Relaxed structures: TiMoCu

In TiMoCu, one Ti atom in 8 was replaced by Zr, Hf or Ta. All runs used one cell of 24 atoms, in which the atoms and the lattice relaxed.

TiMoCu (P4/nmm), relaxed in HSE12:
{"group": "P4/nmm", "origin": 2, "cell": {"a": 3.13, "c": 8.861}, "sites": [["Cu", "2c", 0.25, 0.25, 0.9276], ["Mo", "2c", 0.25, 0.25, 0.585], ["Ti", "2c", 0.25, 0.25, 0.236]]}

Zr substituting for Ti in TiMoCu (P4/nmm), 1 in 8, relaxed in r2SCAN:
{"group": "I4mm", "cell": {"a": 6.306, "c": 17.779}, "sites": [["Cu", "2a", 0, 0, 0.4615], ["Cu", "2a", 0, 0, 0.961], ["Cu", "4b", 0, 0.5, 0.4647], ["Cu", "8c", 0.2396, 0.2396, 0.5341], ["Mo", "2a", 0, 0, 0.2936], ["Mo", "2a", 0, 0, 0.7936], ["Mo", "4b", 0, 0.5, 0.294], ["Mo", "8c", 0.2481, 0.2481, 0.709], ["Ti", "2a", 0, 0, 0.6177], ["Ti", "4b", 0, 0.5, 0.1172], ["Ti", "8c", 0.2494, 0.2494, 0.3841], ["Zr", "2a", 0, 0, 0.1119]]}

Zr substituting for Ti in TiMoCu (P4/nmm), 1 in 8, relaxed in PBEsol:
{"group": "I4mm", "cell": {"a": 6.264, "c": 17.644}, "sites": [["Cu", "2a", 0, 0, 0.4614], ["Cu", "2a", 0, 0, 0.9611], ["Cu", "4b", 0, 0.5, 0.4645], ["Cu", "8c", 0.2403, 0.2403, 0.5342], ["Mo", "2a", 0, 0, 0.2939], ["Mo", "2a", 0, 0, 0.7938], ["Mo", "4b", 0, 0.5, 0.2942], ["Mo", "8c", 0.2481, 0.2481, 0.7087], ["Ti", "2a", 0, 0, 0.6178], ["Ti", "4b", 0, 0.5, 0.1172], ["Ti", "8c", 0.2495, 0.2495, 0.384], ["Zr", "2a", 0, 0, 0.1123]]}

Zr substituting for Ti in TiMoCu (P4/nmm), 1 in 8, relaxed in HSE12:
{"group": "I4mm", "cell": {"a": 6.293, "c": 17.84}, "sites": [["Cu", "2a", 0, 0, 0.461], ["Cu", "2a", 0, 0, 0.961], ["Cu", "4b", 0, 0.5, 0.4641], ["Cu", "8c", 0.2403, 0.2403, 0.5345], ["Mo", "2a", 0, 0, 0.2931], ["Mo", "2a", 0, 0, 0.7932], ["Mo", "4b", 0, 0.5, 0.2936], ["Mo", "8c", 0.2482, 0.2482, 0.7094], ["Ti", "2a", 0, 0, 0.6198], ["Ti", "4b", 0, 0.5, 0.1196], ["Ti", "8c", 0.2495, 0.2495, 0.3821], ["Zr", "2a", 0, 0, 0.1132]]}

Zr substituting for Ti in TiMoCu (P4/nmm), 1 in 8, relaxed in HSE06:
{"group": "I4mm", "cell": {"a": 6.299, "c": 17.838}, "sites": [["Cu", "2a", 0, 0, 0.4611], ["Cu", "2a", 0, 0, 0.961], ["Cu", "4b", 0, 0.5, 0.4642], ["Cu", "8c", 0.2404, 0.2404, 0.5345], ["Mo", "2a", 0, 0, 0.2932], ["Mo", "2a", 0, 0, 0.7932], ["Mo", "4b", 0, 0.5, 0.2936], ["Mo", "8c", 0.2482, 0.2482, 0.7094], ["Ti", "2a", 0, 0, 0.6194], ["Ti", "4b", 0, 0.5, 0.1192], ["Ti", "8c", 0.2495, 0.2495, 0.3824], ["Zr", "2a", 0, 0, 0.1131]]}

Hf substituting for Ti in TiMoCu (P4/nmm), 1 in 8, relaxed in r2SCAN:
{"group": "I4mm", "cell": {"a": 6.3, "c": 17.763}, "sites": [["Cu", "2a", 0, 0, 0.4621], ["Cu", "2a", 0, 0, 0.9617], ["Cu", "4b", 0, 0.5, 0.4645], ["Cu", "8c", 0.2417, 0.2417, 0.5343], ["Hf", "2a", 0, 0, 0.1124], ["Mo", "2a", 0, 0, 0.2933], ["Mo", "2a", 0, 0, 0.7937], ["Mo", "4b", 0, 0.5, 0.2939], ["Mo", "8c", 0.2483, 0.2483, 0.7087], ["Ti", "2a", 0, 0, 0.6173], ["Ti", "4b", 0, 0.5, 0.117], ["Ti", "8c", 0.2495, 0.2495, 0.3841]]}

Hf substituting for Ti in TiMoCu (P4/nmm), 1 in 8, relaxed in PBEsol:
{"group": "I4mm", "cell": {"a": 6.259, "c": 17.631}, "sites": [["Cu", "2a", 0, 0, 0.4619], ["Cu", "2a", 0, 0, 0.9617], ["Cu", "4b", 0, 0.5, 0.4644], ["Cu", "8c", 0.2419, 0.2419, 0.5344], ["Hf", "2a", 0, 0, 0.1127], ["Mo", "2a", 0, 0, 0.2936], ["Mo", "2a", 0, 0, 0.794], ["Mo", "4b", 0, 0.5, 0.2942], ["Mo", "8c", 0.2482, 0.2482, 0.7085], ["Ti", "2a", 0, 0, 0.6175], ["Ti", "4b", 0, 0.5, 0.1171], ["Ti", "8c", 0.2495, 0.2495, 0.3839]]}

Hf substituting for Ti in TiMoCu (P4/nmm), 1 in 8, relaxed in HSE12:
{"group": "I4mm", "cell": {"a": 6.288, "c": 17.836}, "sites": [["Cu", "2a", 0, 0, 0.4614], ["Cu", "2a", 0, 0, 0.9614], ["Cu", "4b", 0, 0.5, 0.464], ["Cu", "8c", 0.2414, 0.2414, 0.5347], ["Hf", "2a", 0, 0, 0.1137], ["Mo", "2a", 0, 0, 0.2929], ["Mo", "2a", 0, 0, 0.7934], ["Mo", "4b", 0, 0.5, 0.2936], ["Mo", "8c", 0.2482, 0.2482, 0.7092], ["Ti", "2a", 0, 0, 0.6197], ["Ti", "4b", 0, 0.5, 0.1195], ["Ti", "8c", 0.2494, 0.2494, 0.3819]]}

Hf substituting for Ti in TiMoCu (P4/nmm), 1 in 8, relaxed in HSE06:
{"group": "I4mm", "cell": {"a": 6.295, "c": 17.831}, "sites": [["Cu", "2a", 0, 0, 0.4615], ["Cu", "2a", 0, 0, 0.9614], ["Cu", "4b", 0, 0.5, 0.4641], ["Cu", "8c", 0.2416, 0.2416, 0.5346], ["Hf", "2a", 0, 0, 0.1136], ["Mo", "2a", 0, 0, 0.293], ["Mo", "2a", 0, 0, 0.7934], ["Mo", "4b", 0, 0.5, 0.2936], ["Mo", "8c", 0.2482, 0.2482, 0.7092], ["Ti", "2a", 0, 0, 0.6193], ["Ti", "4b", 0, 0.5, 0.1191], ["Ti", "8c", 0.2494, 0.2494, 0.3823]]}

Ta substituting for Ti in TiMoCu (P4/nmm), 1 in 8, relaxed in r2SCAN:
{"group": "I4mm", "cell": {"a": 6.289, "c": 17.678}, "sites": [["Cu", "2a", 0, 0, 0.464], ["Cu", "2a", 0, 0, 0.964], ["Cu", "4b", 0, 0.5, 0.4642], ["Cu", "8c", 0.2481, 0.2481, 0.5353], ["Mo", "2a", 0, 0, 0.2935], ["Mo", "2a", 0, 0, 0.7932], ["Mo", "4b", 0, 0.5, 0.2932], ["Mo", "8c", 0.2494, 0.2494, 0.7071], ["Ta", "2a", 0, 0, 0.1159], ["Ti", "2a", 0, 0, 0.6161], ["Ti", "4b", 0, 0.5, 0.1159], ["Ti", "8c", 0.2498, 0.2498, 0.3842]]}

Ta substituting for Ti in TiMoCu (P4/nmm), 1 in 8, relaxed in PBEsol:
{"group": "I4mm", "cell": {"a": 6.248, "c": 17.554}, "sites": [["Cu", "2a", 0, 0, 0.4638], ["Cu", "2a", 0, 0, 0.9638], ["Cu", "4b", 0, 0.5, 0.4641], ["Cu", "8c", 0.2478, 0.2478, 0.5353], ["Mo", "2a", 0, 0, 0.2937], ["Mo", "2a", 0, 0, 0.7935], ["Mo", "4b", 0, 0.5, 0.2935], ["Mo", "8c", 0.2493, 0.2493, 0.7071], ["Ta", "2a", 0, 0, 0.1158], ["Ti", "2a", 0, 0, 0.6163], ["Ti", "4b", 0, 0.5, 0.1161], ["Ti", "8c", 0.2498, 0.2498, 0.3841]]}

Ta substituting for Ti in TiMoCu (P4/nmm), 1 in 8, relaxed in HSE12:
{"group": "I4mm", "cell": {"a": 6.277, "c": 17.718}, "sites": [["Cu", "2a", 0, 0, 0.4635], ["Cu", "2a", 0, 0, 0.9638], ["Cu", "4b", 0, 0.5, 0.4639], ["Cu", "8c", 0.2477, 0.2477, 0.5356], ["Mo", "2a", 0, 0, 0.2931], ["Mo", "2a", 0, 0, 0.7927], ["Mo", "4b", 0, 0.5, 0.2927], ["Mo", "8c", 0.2493, 0.2493, 0.7076], ["Ta", "2a", 0, 0, 0.1174], ["Ti", "2a", 0, 0, 0.6176], ["Ti", "4b", 0, 0.5, 0.1176], ["Ti", "8c", 0.2498, 0.2498, 0.3826]]}

Ta substituting for Ti in TiMoCu (P4/nmm), 1 in 8, relaxed in HSE06:
{"group": "I4mm", "cell": {"a": 6.282, "c": 17.727}, "sites": [["Cu", "2a", 0, 0, 0.4636], ["Cu", "2a", 0, 0, 0.9638], ["Cu", "4b", 0, 0.5, 0.4639], ["Cu", "8c", 0.2479, 0.2479, 0.5356], ["Mo", "2a", 0, 0, 0.2931], ["Mo", "2a", 0, 0, 0.7927], ["Mo", "4b", 0, 0.5, 0.2928], ["Mo", "8c", 0.2493, 0.2493, 0.7076], ["Ta", "2a", 0, 0, 0.1173], ["Ti", "2a", 0, 0, 0.6175], ["Ti", "4b", 0, 0.5, 0.1174], ["Ti", "8c", 0.2498, 0.2498, 0.3828]]}
